Relaxed structures from a DFT study of these cases:
- (1-ethyl-1,4-cyclohexadiene)(ethylbenzene)ruthenium adsorbed on a full inhibitor layer of bis(dimethylamino)dimethylsilane (bound by SiMe2(NMe2)2 → SiC4H12N* + C2H6N*; 1.1 per nm²) on bare TiN(100)
- the reaction Ru(PhEt)(Et-chd) → Ru(PhEt)* + Et-chd* (Ru(PhEt)(Et-chd) = (1-ethyl-1,4-cyclohexadiene)(ethylbenzene)ruthenium) at a full inhibitor layer of bis(dimethylamino)dimethylsilane (bound by SiMe2(NMe2)2 → SiC4H12N* + C2H6N*; 1.1 per nm²) on bare TiN(100)
- the reaction [C2H6N]* + Ru(PhEt)(Et-chd) → [C2H6N]Ru(PhEt)* + Et-chd (Ru(PhEt)(Et-chd) = (1-ethyl-1,4-cyclohexadiene)(ethylbenzene)ruthenium) at a full inhibitor layer of bis(dimethylamino)dimethylsilane (bound by SiMe2(NMe2)2 → SiC4H12N* + C2H6N*; 1.1 per nm²) on bare TiN(100)
- (1-ethyl-1,4-cyclohexadiene)(ethylbenzene)ruthenium adsorbed on a full inhibitor layer of bis(dimethylamino)dimethylsilane (bound by SiMe2(NMe2)2 → SiC4H12N* + C2H6N*; 1.1 per nm²), less one molecule per cell, on bare TiN(100)
- the reaction Ru(PhEt)(Et-chd) → Ru(PhEt)* + Et-chd* (Ru(PhEt)(Et-chd) = (1-ethyl-1,4-cyclohexadiene)(ethylbenzene)ruthenium) at a full inhibitor layer of bis(dimethylamino)dimethylsilane (bound by SiMe2(NMe2)2 → SiC4H12N* + C2H6N*; 1.1 per nm²), less one molecule per cell, on bare TiN(100)
- the reaction [C2H6N]* + Ru(PhEt)(Et-chd) → [C2H6N]Ru(PhEt)* + Et-chd (Ru(PhEt)(Et-chd) = (1-ethyl-1,4-cyclohexadiene)(ethylbenzene)ruthenium) at a full inhibitor layer of bis(dimethylamino)dimethylsilane (bound by SiMe2(NMe2)2 → SiC4H12N* + C2H6N*; 1.1 per nm²), less one molecule per cell, on bare TiN(100)

They can include metastable forms and reference structures, such as a clean host or a free molecule. Learned potentials proposed many of the starting structures, and made any amorphous part.

A slab (C28H58N84RuSi2Ti80), relaxed in r2SCAN+rVV10 with the first 80 atoms held:
253
Lattice="13.3585 0 0 0 13.3585 0 0 0 30" pbc="T T F"
N 0 0 6
N 6.679 0 6
Ti 4.676 0.668 6
Ti 11.355 0.668 6
N 2.672 1.336 6
N 9.351 1.336 6
Ti 0.668 2.004 6
Ti 7.347 2.004 6
N 5.343 2.672 6
N 12.023 2.672 6
Ti 3.34 3.34 6
Ti 10.019 3.34 6
N 1.336 4.008 6
N 8.015 4.008 6
Ti 6.011 4.676 6
Ti 12.691 4.676 6
N 4.008 5.343 6
N 10.687 5.343 6
Ti 2.004 6.011 6
Ti 8.683 6.011 6
N 0 6.679 6
N 6.679 6.679 6
Ti 4.676 7.347 6
Ti 11.355 7.347 6
N 2.672 8.015 6
N 9.351 8.015 6
Ti 0.668 8.683 6
Ti 7.347 8.683 6
N 5.343 9.351 6
N 12.023 9.351 6
Ti 3.34 10.019 6
Ti 10.019 10.019 6
N 1.336 10.687 6
N 8.015 10.687 6
Ti 6.011 11.355 6
Ti 12.691 11.355 6
N 4.008 12.023 6
N 10.687 12.023 6
Ti 2.004 12.691 6
Ti 8.683 12.691 6
Ti 0 0 8.112
Ti 6.679 0 8.112
N 4.676 0.668 8.112
N 11.355 0.668 8.112
Ti 2.672 1.336 8.112
Ti 9.351 1.336 8.112
N 0.668 2.004 8.112
N 7.347 2.004 8.112
Ti 5.343 2.672 8.112
Ti 12.023 2.672 8.112
N 3.34 3.34 8.112
N 10.019 3.34 8.112
Ti 1.336 4.008 8.112
Ti 8.015 4.008 8.112
N 6.011 4.676 8.112
N 12.691 4.676 8.112
Ti 4.008 5.343 8.112
Ti 10.687 5.343 8.112
N 2.004 6.011 8.112
N 8.683 6.011 8.112
Ti 0 6.679 8.112
Ti 6.679 6.679 8.112
N 4.676 7.347 8.112
N 11.355 7.347 8.112
Ti 2.672 8.015 8.112
Ti 9.351 8.015 8.112
N 0.668 8.683 8.112
N 7.347 8.683 8.112
Ti 5.343 9.351 8.112
Ti 12.023 9.351 8.112
N 3.34 10.019 8.112
N 10.019 10.019 8.112
Ti 1.336 10.687 8.112
Ti 8.015 10.687 8.112
N 6.011 11.355 8.112
N 12.691 11.355 8.112
Ti 4.008 12.023 8.112
Ti 10.687 12.023 8.112
N 2.004 12.691 8.112
N 8.683 12.691 8.112
Ti 4.694 0.661 10.235
Ti 11.389 0.658 10.207
N 2.677 1.332 10.239
N 9.36 1.338 10.236
Ti 0.659 1.973 10.216
Ti 7.329 1.991 10.228
N 5.342 2.669 10.234
N 12.023 2.674 10.236
Ti 3.346 3.326 10.221
Ti 10.023 3.356 10.229
N 1.331 4.002 10.24
N 8.012 4.008 10.232
Ti 6.006 4.67 10.222
Ti 12.671 4.697 10.242
N 4.006 5.349 10.235
N 10.686 5.345 10.239
Ti 1.998 6.018 10.228
Ti 8.71 6.017 10.229
N -0.001 6.68 10.232
N 6.68 6.679 10.237
Ti 11.356 7.332 10.215
Ti 4.678 7.371 10.2
N 2.671 8.02 10.232
N 9.344 8.019 10.237
Ti 0.655 8.672 10.225
Ti 7.315 8.696 10.224
N 12.025 9.357 10.239
Ti 3.377 10.013 10.222
Ti 10.027 10.009 10.219
N 1.343 10.683 10.235
N 8.019 10.687 10.233
Ti 6.009 11.352 10.226
Ti 12.7 11.386 10.209
N 4.003 12.025 10.238
N 10.683 12.026 10.237
Ti 1.981 12.704 10.212
Ti 8.665 12.7 10.224
N 6.679 13.353 10.234
N 0.002 0 10.253
N 5.344 9.354 10.252
Ti 2.583 1.364 12.226
Ti 9.364 1.366 12.22
Ti 12.048 2.656 12.225
Ti 5.362 2.766 12.237
Ti 1.346 4.009 12.219
Ti 8.008 4.008 12.216
Ti 3.982 5.347 12.222
Ti 0.098 6.655 12.244
Ti 6.667 6.658 12.224
Ti 2.684 8.037 12.226
Ti 9.269 8.057 12.221
Ti 12.045 9.437 12.219
Ti 1.329 10.686 12.211
Ti 8.019 10.683 12.221
Ti 3.979 11.936 12.224
Ti 10.667 12.035 12.224
N 11.348 0.671 12.348
Ti 10.63 5.233 12.316
N 4.671 7.327 12.323
N 6.012 11.363 12.341
N 2.018 12.681 12.337
Ti 6.807 13.332 12.3
N 0.668 2.011 12.369
N 7.346 2.01 12.369
N 3.335 3.335 12.383
N 10.016 3.321 12.404
N 6.005 4.686 12.402
N 12.696 4.678 12.383
N 2.015 6.017 12.399
N 8.673 6.021 12.366
N 0.665 8.692 12.381
N 7.348 8.682 12.385
N 3.331 10.022 12.355
N 10.022 10.021 12.384
N 12.684 11.346 12.364
N 8.711 12.692 12.388
Ti 5.357 9.343 12.492
Ti 0 13.329 12.53
N 4.665 0.665 12.655
N 11.353 7.375 12.689
Si 4.943 0.569 14.366
Si 11.382 7.093 14.392
N 5.179 9.181 14.508
N 0.019 13.309 14.52
N 6.63 0.013 14.628
H 0.51 6.463 14.552
H 5.365 3.057 14.747
N 10.655 5.474 14.67
H 7.466 1.948 14.842
H 12.887 1.96 14.779
H 12.458 4.402 14.812
H 3.593 7.782 14.788
H 3.115 9.496 14.762
H 6.132 11.308 14.846
H 0.833 11.393 14.79
H 3.853 11.688 14.807
H 8.67 6.191 14.872
H 8.602 0.605 15.05
H 2.563 5.756 14.993
H 6.335 7.455 15.018
H 9.368 8.475 15.028
H 7.212 8.99 14.98
H 7.857 11.707 15.008
H 8.868 4.452 15.111
C 13.122 7.064 15.093
C 3.909 8.813 15.077
H 2.75 13.046 15.096
C 7.578 0.946 15.25
C 4.783 2.236 15.19
H 3.742 2.566 15.201
H 11 3.47 15.18
H 0.162 8.08 15.152
C 6.246 8.55 15.236
C 6.835 12.045 15.231
C 3.788 12.714 15.195
C 12.761 0.997 15.287
C 11.487 4.444 15.3
C 9.326 5.434 15.294
H 10.872 9.343 15.281
C 0.153 12.1 15.285
H 11.675 0.842 15.443
C 10.403 8.358 15.365
H 12.55 11.567 15.427
C 2.821 5.161 15.864
H 0.883 4.181 15.994
H 4.768 6.061 16.047
H 13.121 6.642 16.103
H 5.12 2.16 16.229
H 3.937 8.815 16.177
H 7.445 0.978 16.34
H 13.219 1.096 16.287
H 6.107 8.633 16.326
H 6.739 12.094 16.325
H 0.567 12.293 16.288
H 4.031 12.638 16.261
C 1.865 4.297 16.436
H 11.624 4.628 16.375
H 9.393 5.575 16.382
H 10.372 8.086 16.425
C 4.084 5.334 16.47
H 6.714 6.315 17.105
H 1.86 8.247 17.093
C 2.231 3.545 17.589
C 4.471 4.576 17.62
H 6.483 3.897 17.653
H 1.508 2.887 18.055
C 3.528 3.654 18.133
Ru 2.564 5.692 18.059
C 6.54 5.991 18.133
H 13.107 7.428 18.14
C 1.882 7.74 18.052
C 5.863 4.628 18.19
H 4 8.089 18.412
H 7.508 5.956 18.634
H 5.925 6.747 18.624
C 0.6 7.5 18.819
C 3.085 7.648 18.795
H 3.781 3.079 19.018
H 5.817 4.283 19.227
C 0.937 6.145 19.402
H 0.165 5.387 19.511
H 0.359 8.278 19.565
C 2.144 6.033 20.144
C 2.961 7.309 20.263
H 3.941 7.08 20.689
H 1.83 4.03 20.814
H 2.504 8.097 20.887
C 2.352 4.934 21.146
H 3.418 4.683 21.2
C 1.857 5.337 22.537
H 0.789 5.56 22.516
H 2.376 6.23 22.892
H 2.026 4.541 23.266

A slab (C28H58N84RuSi2Ti80), relaxed in r2SCAN+rVV10 with the first 80 atoms held:
253
Lattice="13.3585 0 0 0 13.3585 0 0 0 30" pbc="T T F"
N 0 0 6
N 6.679 0 6
Ti 4.676 0.668 6
Ti 11.355 0.668 6
N 2.672 1.336 6
N 9.351 1.336 6
Ti 0.668 2.004 6
Ti 7.347 2.004 6
N 5.343 2.672 6
N 12.023 2.672 6
Ti 3.34 3.34 6
Ti 10.019 3.34 6
N 1.336 4.008 6
N 8.015 4.008 6
Ti 6.011 4.676 6
Ti 12.691 4.676 6
N 4.008 5.343 6
N 10.687 5.343 6
Ti 2.004 6.011 6
Ti 8.683 6.011 6
N 0 6.679 6
N 6.679 6.679 6
Ti 4.676 7.347 6
Ti 11.355 7.347 6
N 2.672 8.015 6
N 9.351 8.015 6
Ti 0.668 8.683 6
Ti 7.347 8.683 6
N 5.343 9.351 6
N 12.023 9.351 6
Ti 3.34 10.019 6
Ti 10.019 10.019 6
N 1.336 10.687 6
N 8.015 10.687 6
Ti 6.011 11.355 6
Ti 12.691 11.355 6
N 4.008 12.023 6
N 10.687 12.023 6
Ti 2.004 12.691 6
Ti 8.683 12.691 6
Ti 0 0 8.112
Ti 6.679 0 8.112
N 4.676 0.668 8.112
N 11.355 0.668 8.112
Ti 2.672 1.336 8.112
Ti 9.351 1.336 8.112
N 0.668 2.004 8.112
N 7.347 2.004 8.112
Ti 5.343 2.672 8.112
Ti 12.023 2.672 8.112
N 3.34 3.34 8.112
N 10.019 3.34 8.112
Ti 1.336 4.008 8.112
Ti 8.015 4.008 8.112
N 6.011 4.676 8.112
N 12.691 4.676 8.112
Ti 4.008 5.343 8.112
Ti 10.687 5.343 8.112
N 2.004 6.011 8.112
N 8.683 6.011 8.112
Ti 0 6.679 8.112
Ti 6.679 6.679 8.112
N 4.676 7.347 8.112
N 11.355 7.347 8.112
Ti 2.672 8.015 8.112
Ti 9.351 8.015 8.112
N 0.668 8.683 8.112
N 7.347 8.683 8.112
Ti 5.343 9.351 8.112
Ti 12.023 9.351 8.112
N 3.34 10.019 8.112
N 10.019 10.019 8.112
Ti 1.336 10.687 8.112
Ti 8.015 10.687 8.112
N 6.011 11.355 8.112
N 12.691 11.355 8.112
Ti 4.008 12.023 8.112
Ti 10.687 12.023 8.112
N 2.004 12.691 8.112
N 8.683 12.691 8.112
Ti 4.694 0.66 10.224
Ti 11.386 0.653 10.204
N 2.677 1.333 10.24
N 9.36 1.338 10.235
Ti 0.66 1.971 10.218
Ti 7.328 1.99 10.226
N 5.342 2.668 10.235
N 12.023 2.673 10.235
Ti 3.346 3.328 10.218
Ti 10.023 3.356 10.227
N 1.331 4.001 10.238
N 8.013 4.007 10.232
Ti 6.007 4.671 10.22
Ti 12.673 4.698 10.238
N 4.007 5.35 10.236
N 10.686 5.344 10.237
Ti 1.998 6.019 10.228
Ti 8.71 6.017 10.227
N 0 6.681 10.228
N 6.68 6.679 10.236
Ti 11.357 7.331 10.217
Ti 4.678 7.371 10.2
N 2.671 8.021 10.232
N 9.345 8.019 10.238
Ti 0.657 8.674 10.227
Ti 7.315 8.695 10.223
N 12.025 9.357 10.239
Ti 3.377 10.015 10.226
Ti 10.027 10.01 10.22
N 1.342 10.684 10.239
N 8.018 10.687 10.234
Ti 6.008 11.354 10.229
Ti 12.698 11.388 10.21
N 4.003 12.026 10.239
N 10.681 12.024 10.235
Ti 1.982 12.706 10.217
Ti 8.664 12.699 10.225
N 6.679 13.353 10.235
N 0.002 0 10.257
N 5.344 9.354 10.254
Ti 2.587 1.366 12.223
Ti 9.364 1.368 12.217
Ti 12.049 2.657 12.221
Ti 5.36 2.764 12.235
Ti 1.345 4.008 12.217
Ti 8.007 4.006 12.215
Ti 3.983 5.347 12.223
Ti 0.1 6.654 12.243
Ti 6.668 6.655 12.225
Ti 2.684 8.039 12.226
Ti 9.271 8.056 12.221
Ti 12.047 9.435 12.219
Ti 1.329 10.69 12.218
Ti 8.018 10.683 12.222
Ti 3.981 11.932 12.23
Ti 10.664 12.035 12.224
N 11.34 0.673 12.333
Ti 10.63 5.232 12.311
N 4.672 7.326 12.323
N 6.012 11.363 12.343
N 2.016 12.693 12.348
Ti 6.807 13.338 12.303
N 0.668 2.01 12.37
N 7.345 2.011 12.368
N 3.336 3.335 12.385
N 10.017 3.32 12.401
N 6.005 4.683 12.4
N 12.697 4.676 12.375
N 2.017 6.015 12.395
N 8.674 6.02 12.366
N 0.666 8.693 12.381
N 7.35 8.681 12.383
N 3.332 10.022 12.362
N 10.022 10.019 12.387
N 12.685 11.349 12.369
N 8.709 12.693 12.388
Ti 5.361 9.337 12.497
Ti 13.35 13.326 12.544
N 4.665 0.668 12.671
N 11.352 7.372 12.687
Si 4.928 0.506 14.381
Si 11.42 7.064 14.386
N 13.242 0.003 14.53
H 0.553 6.411 14.462
N 5.211 9.157 14.517
N 6.638 0.015 14.633
N 10.681 5.448 14.657
H 4.052 11.522 14.726
H 11.717 11.931 14.695
H 12.473 4.351 14.777
H 3.619 7.773 14.823
H 3.148 9.487 14.773
H 6.245 11.286 14.833
H 1.413 1.405 14.859
H 7.382 1.987 14.864
H 5.253 2.969 14.88
H 8.704 6.182 14.878
H 8.584 0.699 15.045
H 2.563 5.794 14.976
C 13.175 6.988 15.041
H 6.303 7.387 15.016
H 7.243 8.887 14.95
H 7.948 11.775 15.014
H 2.795 12.739 15.035
H 11.005 3.431 15.137
H 8.891 4.441 15.113
H 9.449 8.475 15.078
C 3.939 8.805 15.096
C 3.86 12.525 15.137
H 3.624 2.431 15.235
H 0.229 7.994 15.154
C 6.267 8.486 15.227
C 6.908 12.055 15.23
C 12.116 12.802 15.229
C 7.545 0.986 15.257
C 4.671 2.124 15.273
C 11.504 4.399 15.269
C 9.359 5.419 15.293
H 10.974 9.307 15.323
H 11.29 0.173 15.35
C 0.545 0.971 15.364
C 10.485 8.331 15.398
H 13.24 1.818 15.636
H 0.956 4.038 15.754
C 2.773 5.21 15.866
H 13.193 6.506 16.024
H 3.97 8.827 16.197
H 4.095 12.437 16.204
H 12.389 12.46 16.241
H 0.891 0.528 16.313
H 7.42 0.999 16.348
H 4.949 2.022 16.326
C 1.869 4.232 16.303
H 11.649 4.565 16.346
H 4.598 6.284 16.33
H 6.152 8.58 16.32
H 6.797 12.09 16.322
H 9.437 5.557 16.379
H 10.465 8.045 16.455
C 3.936 5.481 16.633
H 6.804 4.717 16.659
H 2.061 8.376 17.371
C 2.147 3.512 17.5
H 6.665 3.228 17.594
C 6.767 4.312 17.673
H 13.034 7.744 17.728
C 4.288 4.684 17.764
H 1.434 2.782 17.864
Ru 2.254 5.641 18.051
C 3.385 3.69 18.179
H 7.719 4.529 18.161
C 1.781 7.744 18.208
C 5.6 4.921 18.453
H 5.756 5.999 18.555
C 0.325 7.581 18.588
H 12.875 5.468 18.768
C 0.36 6.12 18.984
H 3.605 3.099 19.062
H 3.752 7.741 19.14
C 2.727 7.386 19.201
H 13.342 8.262 19.387
H 5.563 4.507 19.464
C 1.301 5.746 19.98
H 0.624 3.733 20.208
C 2.174 6.871 20.512
C 1.117 4.505 20.808
H 2.095 4.106 21.098
H 2.975 6.456 21.13
H 1.642 7.623 21.121
H 12.659 5.156 21.803
C 0.293 4.785 22.067
H 0.171 3.883 22.67
H 0.775 5.541 22.69

A slab (C28H58N84RuSi2Ti80), relaxed in r2SCAN+rVV10 with the first 80 atoms held:
253
Lattice="13.3585 0 0 0 13.3585 0 0 0 30" pbc="T T F"
N 0 0 6
N 6.679 0 6
Ti 4.676 0.668 6
Ti 11.355 0.668 6
N 2.672 1.336 6
N 9.351 1.336 6
Ti 0.668 2.004 6
Ti 7.347 2.004 6
N 5.343 2.672 6
N 12.023 2.672 6
Ti 3.34 3.34 6
Ti 10.019 3.34 6
N 1.336 4.008 6
N 8.015 4.008 6
Ti 6.011 4.676 6
Ti 12.691 4.676 6
N 4.008 5.343 6
N 10.687 5.343 6
Ti 2.004 6.011 6
Ti 8.683 6.011 6
N 0 6.679 6
N 6.679 6.679 6
Ti 4.676 7.347 6
Ti 11.355 7.347 6
N 2.672 8.015 6
N 9.351 8.015 6
Ti 0.668 8.683 6
Ti 7.347 8.683 6
N 5.343 9.351 6
N 12.023 9.351 6
Ti 3.34 10.019 6
Ti 10.019 10.019 6
N 1.336 10.687 6
N 8.015 10.687 6
Ti 6.011 11.355 6
Ti 12.691 11.355 6
N 4.008 12.023 6
N 10.687 12.023 6
Ti 2.004 12.691 6
Ti 8.683 12.691 6
Ti 0 0 8.112
Ti 6.679 0 8.112
N 4.676 0.668 8.112
N 11.355 0.668 8.112
Ti 2.672 1.336 8.112
Ti 9.351 1.336 8.112
N 0.668 2.004 8.112
N 7.347 2.004 8.112
Ti 5.343 2.672 8.112
Ti 12.023 2.672 8.112
N 3.34 3.34 8.112
N 10.019 3.34 8.112
Ti 1.336 4.008 8.112
Ti 8.015 4.008 8.112
N 6.011 4.676 8.112
N 12.691 4.676 8.112
Ti 4.008 5.343 8.112
Ti 10.687 5.343 8.112
N 2.004 6.011 8.112
N 8.683 6.011 8.112
Ti 0 6.679 8.112
Ti 6.679 6.679 8.112
N 4.676 7.347 8.112
N 11.355 7.347 8.112
Ti 2.672 8.015 8.112
Ti 9.351 8.015 8.112
N 0.668 8.683 8.112
N 7.347 8.683 8.112
Ti 5.343 9.351 8.112
Ti 12.023 9.351 8.112
N 3.34 10.019 8.112
N 10.019 10.019 8.112
Ti 1.336 10.687 8.112
Ti 8.015 10.687 8.112
N 6.011 11.355 8.112
N 12.691 11.355 8.112
Ti 4.008 12.023 8.112
Ti 10.687 12.023 8.112
N 2.004 12.691 8.112
N 8.683 12.691 8.112
Ti 11.391 0.651 10.204
N 9.364 1.337 10.224
Ti 0.681 1.998 10.225
Ti 7.339 1.994 10.217
N 5.338 2.672 10.246
N 12.023 2.669 10.232
Ti 3.314 3.333 10.241
Ti 10.021 3.363 10.224
N 1.329 4.003 10.249
N 8.014 4.012 10.226
Ti 6 4.672 10.232
Ti 12.693 4.687 10.237
N 10.694 5.343 10.241
Ti 2 5.988 10.22
Ti 8.708 6.02 10.226
N 0.004 6.68 10.232
N 6.679 6.681 10.234
Ti 11.353 7.327 10.213
Ti 4.677 7.376 10.196
N 2.671 8.02 10.236
N 9.342 8.017 10.235
Ti 0.662 8.679 10.223
Ti 7.31 8.698 10.22
N 12.024 9.351 10.231
Ti 3.383 10.03 10.234
Ti 10.024 10.005 10.219
N 1.347 10.686 10.233
N 8.017 10.685 10.229
Ti 6.004 11.353 10.224
Ti 12.701 11.373 10.187
N 4.003 12.033 10.246
N 10.682 12.02 10.227
Ti 1.976 12.708 10.223
Ti 8.663 12.695 10.211
N 6.678 13.357 10.225
Ti 4.687 0.669 10.263
N 2.68 1.334 10.286
N 4.007 5.349 10.255
N 5.342 9.358 10.255
N -0.001 13.356 10.251
Ti 9.366 1.363 12.204
Ti 12.031 2.644 12.211
Ti 5.417 2.771 12.245
Ti 8.022 4.019 12.211
Ti 0.091 6.679 12.232
Ti 6.676 6.661 12.22
Ti 2.682 8.057 12.218
Ti 9.273 8.054 12.222
Ti 12.041 9.426 12.208
Ti 1.329 10.68 12.217
Ti 8.022 10.681 12.215
Ti 3.992 11.947 12.244
Ti 10.657 12.022 12.209
N 11.343 0.66 12.344
Ti 2.547 1.338 12.341
N 0.601 1.962 12.318
N 3.399 3.338 12.314
Ti 10.626 5.234 12.316
Ti 3.994 5.389 12.264
N 4.669 7.333 12.326
N 12.671 11.321 12.294
N 6.018 11.37 12.326
Ti 6.818 13.331 12.287
N 7.365 2.012 12.356
N 10.017 3.32 12.4
N 6.017 4.698 12.406
N 12.684 4.68 12.366
N 8.678 6.025 12.373
N 2.001 6.055 12.359
N 0.665 8.694 12.378
N 7.353 8.685 12.377
N 3.343 10.029 12.389
N 10.019 10.015 12.384
N 2.005 12.698 12.379
N 8.715 12.684 12.365
Ti 1.331 4.01 12.464
Ti 13.311 13.302 12.518
Ti 5.367 9.333 12.553
N 4.715 0.695 12.677
N 11.357 7.368 12.695
Ru 2.586 3.359 14.203
Si 5.093 0.69 14.386
Si 11.363 7.079 14.401
N 5.394 9.24 14.534
N 13.157 12.946 14.498
N 6.766 0.021 14.578
H 1.323 11.501 14.588
H 5.7 3.167 14.708
N 10.707 5.429 14.656
H 0.496 6.518 14.661
H 3.949 11.896 14.749
H 7.761 1.886 14.756
H 12.584 4.475 14.816
H 6.208 11.337 14.758
H 8.798 0.448 14.884
H 11.57 0.895 14.92
H 8.691 6.048 14.898
H 6.863 7.74 14.877
H 3.442 9.926 14.887
H 13.033 10.858 14.867
H 4.42 6.902 14.964
H 9.27 8.358 14.992
C 0.344 11.729 15.034
H 7.933 11.682 14.974
C 7.819 0.873 15.145
H 0.275 2.519 15.081
H 11.182 3.428 15.088
H 8.977 4.312 15.089
C 13.086 7.135 15.148
H 11.162 12.539 15.119
H 2.909 13.266 15.133
H 0.096 8.164 15.157
H 7.401 9.378 15.235
C 6.915 12.048 15.177
C 3.924 12.884 15.22
C 11.975 13.293 15.243
C 5.233 2.342 15.261
C 11.595 4.429 15.264
C 9.388 5.311 15.291
H 3.658 5.36 15.268
C 10.303 8.294 15.348
C 6.524 8.712 15.27
H 10.723 9.301 15.278
C 4.329 9.609 15.44
H 4.262 2.704 15.62
C 1.134 2.572 15.74
H 6.133 5.199 15.79
C 4.174 6.206 15.784
H 1.19 4.755 15.957
H 1.072 0.465 16.063
H 5.855 2.191 16.149
H 4.04 8.78 16.088
H 4.621 10.427 16.118
H 0.512 11.786 16.124
H 7.757 0.905 16.242
C 1.644 3.808 16.234
H 13.035 6.779 16.183
H 11.682 4.569 16.35
H 2.286 7.203 16.345
H 6.276 8.549 16.326
H 6.798 12.087 16.27
H 4.148 12.726 16.277
H 12.174 13.348 16.326
C 1.5 1.387 16.426
H 9.463 5.427 16.379
C 5.422 5.717 16.432
H 10.259 8.015 16.406
C 3.238 6.861 16.742
C 2.483 3.788 17.38
C 2.33 1.403 17.519
H 7.502 4.727 17.596
H 8.182 7.161 17.644
C 5.727 5.893 17.72
H 2.822 4.73 17.786
H 2.569 0.474 18.027
C 2.835 2.623 18.023
C 3.514 7.04 18.031
H 5.622 2.892 18.262
C 7.037 5.434 18.291
H 5.168 1.201 18.495
C 8.003 6.593 18.56
C 4.799 6.607 18.661
H 2.787 7.528 18.676
H 8.962 6.226 18.932
C 5.148 2.193 18.953
H 5.307 7.481 19.098
C 3.711 2.632 19.244
H 6.864 4.889 19.226
H 7.604 7.283 19.306
H 4.595 5.96 19.53
H 3.721 3.637 19.674
H 5.744 2.156 19.867
H 3.281 1.968 20.001
